Relaxed point defects in Bi14MoO24 (P1)

Each is one defect in a periodic cell, named by the atoms that it adds and removes. Nearby atoms may have rearranged, and its site needn't be the most stable one. Unless it was free, the lattice is the bulk crystal's, which may come from another functional.

One interstitial B atom (BBi28Mo2O48, charge +3), loosely relaxed in r2SCAN:
79
Lattice="-4.4183 4.3373 8.6306 4.3179 -4.4639 8.6253 8.7987 8.7839 -0.0064" pbc="T T T"
Bi 8.774 8.767 0.043
O 7.629 7.477 1.303
O 4.819 6 1.474
O 0.377 1.498 1.618
O 2.98 3.473 1.731
Bi 6.029 7.958 2.794
Bi 4.713 4.3 2.866
Bi 2.429 0.919 3.063
O 2.26 5.078 3.333
O 6.905 9.758 3.686
O 6.983 5.172 3.764
O 1.439 -0.659 4.38
O 4.1 -0.12 4.444
O 1.007 2.029 4.417
O 3.672 2.544 4.357
Mo 7.003 5.403 5.537
Bi 3.005 -1.592 5.683
Bi 5.027 1.454 5.704
Bi 2.058 3.432 5.74
Bi 5.098 10.231 5.703
Bi -0.012 0.425 5.798
Bi 3.105 7.241 5.77
O 7.405 7.086 5.91
O -0.394 4.53 6.127
O 5.371 5.025 6.083
O 8.195 4.31 6.252
O 1.503 -0.619 7.075
O 4.267 -0.21 7.13
O 3.581 2.426 7.089
O 1.536 8.075 7.071
O 4.211 8.622 7.066
O 0.969 2.048 7.162
O 7.06 0.769 7.766
O 11.305 5.236 7.799
O 7.077 9.617 7.799
O 2.588 5.447 7.881
Bi 5.97 -0.971 8.224
Bi 2.392 0.967 8.474
Bi 2.689 9.761 8.483
Bi -0.896 2.687 8.638
Bi 4.34 4.35 8.615
Bi 0.785 6.247 8.604
Bi 9.575 6.199 8.631
Bi 6.055 7.903 8.611
Bi 7.94 2.601 8.71
O 0.38 1.539 9.901
O 4.805 9.025 9.888
O 1.851 -1.364 9.963
O 3.222 3.114 9.987
O 6.187 3.121 10.028
O 9.117 4.541 10.038
O 0.348 4.576 9.977
O 5.204 0.069 10.101
O -2.531 3.092 10.118
O 4.8 5.9 10.123
O 1.613 7.441 10.187
O 7.552 7.449 10.215
B 6.34 -0.125 10.839
Bi 4.951 2.211 11.448
Bi 1.52 3.542 11.396
Bi 5.194 10.604 11.4
Bi 3.418 -1.801 11.451
Bi -0.088 -0.054 11.468
Bi 3.603 6.957 11.493
Bi 6.966 5.417 11.632
O 2.549 0.926 12.349
O 2.573 5.236 12.28
O 7.015 9.799 12.299
O 5.805 3.623 12.982
O 8.485 4.229 13.028
O 5.338 6.356 13.009
O 7.994 6.892 13.035
Mo 2.544 0.971 14.118
Bi 4.387 4.751 14.429
Bi 6.386 7.778 14.466
O 2.647 2.686 14.647
O 1.024 0.282 14.664
O 5.369 6.306 15.79
O 7.982 6.795 15.757

One interstitial B atom (BBi28Mo2O48, charge +1), loosely relaxed in r2SCAN:
79
Lattice="-4.4183 4.3373 8.6306 4.3179 -4.4639 8.6253 8.7987 8.7839 -0.0064" pbc="T T T"
O 3.333 3.096 1.383
O 4.777 6.1 1.365
O 7.736 7.958 1.734
O 0.007 1.324 1.798
B 7.934 9.165 2.329
Bi 4.345 4.306 2.775
Bi 5.691 7.721 2.813
Bi 2.626 0.951 3.083
O 7.197 9.521 3.437
O 2.644 5.372 3.643
O 6.956 5.384 3.708
O 3.694 2.566 4.347
O 1.503 -0.598 4.416
O 4.167 -0.074 4.391
O 1.013 2.118 4.365
Mo 6.987 5.44 5.48
Bi 5.083 1.452 5.735
Bi 3.068 7.183 5.72
Bi 3.075 -1.55 5.794
Bi 0.077 0.464 5.752
Bi 2.094 3.508 5.764
Bi 5.051 10.311 5.759
O 8.118 4.201 6.045
O 7.509 7.045 6.03
O 5.345 5.119 6.05
O -0.252 4.678 6.207
O 1.488 -0.634 7.109
O 4.214 -0.13 7.082
O 1.042 2.046 7.118
O 3.663 2.506 7.091
O 1.506 8.114 7.071
O 4.162 8.601 7.08
O 11.515 5.463 7.618
O 6.975 0.913 7.726
O 2.576 5.274 7.814
O 6.94 9.748 7.775
Bi 2.583 9.594 8.387
Bi 6.017 -0.925 8.483
Bi 2.509 1.033 8.473
Bi 7.881 2.687 8.574
Bi 4.34 4.341 8.637
Bi 0.785 6.213 8.642
Bi 6.065 7.946 8.573
Bi -0.847 2.704 8.67
Bi 9.683 6.264 8.674
O 0.416 1.538 9.929
O 3.189 3.066 9.917
O 1.933 7.479 9.914
O 4.834 9.006 9.934
O 1.927 -1.305 10.04
O 9.156 4.563 10.025
O 7.735 7.464 9.975
O 6.222 2.988 10.063
O 0.35 4.604 10.101
O 4.786 5.937 10.143
O 4.731 -0.084 10.183
O -2.398 3.114 10.161
Bi 1.616 3.536 11.427
Bi 3.524 7.063 11.404
Bi 8.73 8.688 11.425
Bi 5.267 10.621 11.387
Bi 3.562 -1.369 11.502
Bi 5.198 1.852 11.469
Bi 6.836 5.29 11.663
O 2.562 5.31 12.267
O 6.972 9.642 12.278
O 2.191 1.058 12.72
O 5.778 3.602 12.988
O 8.439 4.158 12.975
O 5.329 6.277 13.027
O 7.951 6.849 12.961
Bi 4.3 4.706 14.405
Bi 6.323 7.718 14.368
Mo 2.482 0.904 14.464
O 1.306 -0.519 14.84
O 2.669 2.657 14.975
O 7.893 6.741 15.667
O 5.278 6.286 15.769
Bi 0.227 0.137 16.825

One interstitial B atom (BBi28Mo2O48, charge +2, atomic moments summing to 0.6 μB), loosely relaxed in r2SCAN:
79
Lattice="-4.4183 4.3373 8.6306 4.3179 -4.4639 8.6253 8.7987 8.7839 -0.0064" pbc="T T T"
Bi 8.776 8.756 0.037
O 7.62 7.458 1.293
O 4.83 6.008 1.47
O 0.37 1.501 1.584
O 3.013 3.49 1.739
Bi 6.007 7.938 2.769
Bi 4.722 4.305 2.921
Bi 2.475 0.889 3.058
O 2.26 5.092 3.341
O 6.911 9.74 3.67
O 7.05 5.295 3.774
O 3.701 2.548 4.313
O 1.437 -0.66 4.371
O 4.11 -0.159 4.357
O 1.039 2.021 4.416
Bi 5.147 1.545 5.636
Mo 6.992 5.469 5.551
Bi 3.038 -1.572 5.676
Bi 2.091 3.422 5.738
Bi 5.077 10.197 5.688
Bi 0.002 0.429 5.784
Bi 3.07 7.241 5.776
O 7.34 7.165 5.936
O 5.341 5.114 6.058
O -0.361 4.542 6.151
O 8.223 4.478 6.357
O 1.52 -0.616 7.053
O 3.64 2.449 7.071
O 1.505 8.083 7.076
O 4.195 8.602 7.069
O 4.236 -0.275 7.196
O 1.007 2.05 7.157
O 7.051 0.752 7.741
O 11.31 5.223 7.788
O 7.06 9.609 7.802
O 2.6 5.482 7.898
Bi 5.967 -0.999 8.231
Bi 2.475 0.961 8.426
Bi 2.673 9.765 8.501
Bi -0.885 2.667 8.631
Bi 4.352 4.37 8.637
Bi 0.786 6.244 8.621
Bi 9.574 6.195 8.611
Bi 6.03 7.904 8.615
Bi 7.921 2.598 8.705
O 0.375 1.523 9.902
O 4.778 9.043 9.873
O 1.845 -1.381 9.974
O 3.228 3.09 9.958
O 9.108 4.52 9.986
O 0.347 4.554 9.964
O 5.215 0.065 10.086
O -2.516 3.092 10.11
O 6.173 3.137 10.056
O 4.786 5.884 10.19
O 1.587 7.434 10.222
O 7.543 7.432 10.202
B 6.359 -0.112 10.835
Bi 3.426 -1.815 11.441
Bi 1.485 3.48 11.389
Bi 8.702 8.708 11.447
Bi 5.201 10.599 11.393
Bi 4.921 2.218 11.453
Bi 6.907 5.415 11.62
Bi 3.532 6.927 11.573
O 2.565 5.145 12.282
O 6.995 9.748 12.292
O 2.529 0.857 12.367
O 5.77 3.631 12.973
O 8.455 4.207 13.026
O 5.329 6.365 13.021
O 7.986 6.888 13.035
Mo 2.564 0.958 14.131
Bi 4.35 4.771 14.457
Bi 6.389 7.781 14.468
O 2.669 2.687 14.6
O 1.054 0.289 14.73
O 7.972 6.774 15.748
O 5.344 6.333 15.811
